Relaxed surfaces of Mg3NiO4 (Pm-3m)

Miller indices refer to the conventional cell with roughly a = 4.2 Å. A slab's termination, or an adsorbate's site, needn't be the most stable one. Unless it was free, the lattice is the bulk crystal's, which may come from another functional.

A (110) slab (18 Mg, 6 Ni and 24 O atoms), relaxed in r2SCAN+U with the first 16 atoms held:
48
Lattice="5.9407 0 0 0 8.4014 0 0 0 21.7459" pbc="T T F"
O 1.484 0.001 5.949
Mg 1.477 2.103 6.048
O 1.486 4.203 5.95
O 4.456 4.202 5.95
Mg 1.474 6.3 6.048
Mg 4.465 6.304 6.049
O 4.457 8.4 5.952
Mg 4.465 2.1 6.051
Ni 0.001 0 7.335
Mg 2.971 0 7.345
Ni 0 4.202 7.335
Mg 2.971 4.202 7.344
O 0.001 2.101 7.371
O 2.971 2.1 7.375
O 0 6.3 7.374
O 2.969 6.301 7.374
O 1.5 0 8.893
O 4.442 0 8.893
Mg 1.487 2.101 8.92
Mg 4.455 2.101 8.92
O 1.5 4.201 8.893
O 4.442 4.201 8.893
Mg 1.487 6.301 8.92
Mg 4.455 6.301 8.92
Mg 0 0 10.332
Ni 2.971 0 10.346
O 0.001 2.1 10.346
Mg 0.001 4.201 10.332
Ni 2.971 4.201 10.346
O 0 6.301 10.346
O 2.971 2.1 10.358
O 2.971 6.301 10.358
O 1.472 0.001 11.866
O 4.469 0 11.866
Mg 1.488 2.101 11.927
Mg 4.454 2.1 11.927
O 1.473 4.201 11.866
O 4.469 4.201 11.867
Mg 1.488 6.301 11.928
Mg 4.454 6.301 11.928
Ni 0.001 0 13.21
Mg 2.971 0 13.224
Ni 0 4.201 13.21
Mg 2.971 4.201 13.224
O 0 2.1 13.258
O 2.971 2.101 13.274
O 0 6.302 13.258
O 2.971 6.302 13.274

A (110) slab with CO added as an adsorbate (1 C, 18 Mg, 6 Ni and 25 O atoms), relaxed in r2SCAN+U with the first 16 atoms held:
50
Lattice="5.9407 0 0 0 8.4014 0 0 0 21.7459" pbc="T T F"
O 1.484 0.001 5.949
Mg 1.477 2.103 6.048
O 1.486 4.203 5.95
O 4.456 4.202 5.95
Mg 1.474 6.3 6.048
Mg 4.465 6.304 6.049
O 4.457 8.4 5.952
Mg 4.465 2.1 6.051
Ni 0.001 0 7.335
Mg 2.971 0 7.345
Ni 0 4.202 7.335
Mg 2.971 4.202 7.344
O 0.001 2.101 7.371
O 2.971 2.1 7.375
O 0 6.3 7.374
O 2.969 6.301 7.374
O 1.495 0.002 8.886
O 4.447 0.003 8.886
Mg 1.484 2.106 8.912
Mg 4.458 2.106 8.914
O 1.495 4.198 8.9
O 4.447 4.199 8.9
Mg 1.483 6.295 8.911
Mg 4.459 6.296 8.912
Ni 2.972 -0.001 10.337
O 2.972 2.108 10.34
O 0.001 6.299 10.345
O 2.971 6.295 10.34
Mg 0 8.397 10.333
O 0.001 2.102 10.372
Mg 0.001 4.204 10.378
Ni 2.972 4.204 10.364
O 1.481 0.002 11.833
O 4.461 0.004 11.838
Mg 1.514 2.107 11.872
Mg 4.43 2.107 11.883
O 1.455 4.195 11.898
O 4.487 4.194 11.905
Mg 1.515 6.299 11.881
Mg 4.427 6.299 11.885
Mg 2.969 0.004 13.22
O 2.966 2.083 13.238
O 0.002 6.394 13.222
Ni 0.004 8.26 13.222
O 0.005 1.808 13.272
Mg 2.968 4.179 13.259
O 2.97 6.308 13.253
Ni 0.003 4.516 13.424
C 0.019 2.748 14.282
O 0.046 2.403 15.434

A (110) slab with CO added as an adsorbate (1 C, 18 Mg, 6 Ni and 25 O atoms), relaxed in r2SCAN+U with the first 16 atoms held:
50
Lattice="5.9407 0 0 0 8.4014 0 0 0 21.7459" pbc="T T F"
O 2.97 6.304 5.949
Ni -0.001 0.001 6.007
O 2.969 2.101 5.951
O 5.94 2.103 5.965
Mg 2.97 4.201 5.995
Ni 5.94 4.201 6.007
O 0 6.3 5.964
Mg 2.969 8.4 5.994
Mg 1.486 2.101 7.302
Mg 4.453 2.1 7.303
Mg 1.487 6.301 7.301
Mg 4.454 6.301 7.301
O 1.473 0 7.352
O 4.468 -0.001 7.351
O 1.475 4.202 7.353
O 4.466 4.201 7.353
Mg 0 0.002 8.887
Ni 2.97 0.002 8.877
O 0 2.1 8.871
O 2.97 2.098 8.874
Mg 0 4.199 8.886
Ni 2.97 4.199 8.874
O 0 6.302 8.873
O 2.97 6.303 8.863
O 1.499 0.002 10.335
O 4.442 0.003 10.334
Mg 1.484 2.099 10.307
Mg 4.457 2.099 10.307
O 1.5 4.198 10.327
O 4.441 4.199 10.326
Mg 1.489 6.302 10.296
Mg 4.452 6.303 10.296
O 0 2.098 11.82
O 0 6.301 11.827
O 2.97 6.305 11.836
Mg 2.97 0.008 11.898
O 2.971 2.095 11.883
Ni 0 4.204 11.874
Mg 2.971 4.195 11.881
Ni 0 8.397 11.878
Mg 1.436 2.139 13.194
Mg 4.506 2.136 13.195
Mg 1.474 6.276 13.153
Mg 4.467 6.273 13.153
O 1.481 4.22 13.257
O 4.461 4.216 13.258
O 1.47 8.369 13.281
O 4.47 8.366 13.281
C 0.004 1.099 14.894
O 0.006 0.487 15.853
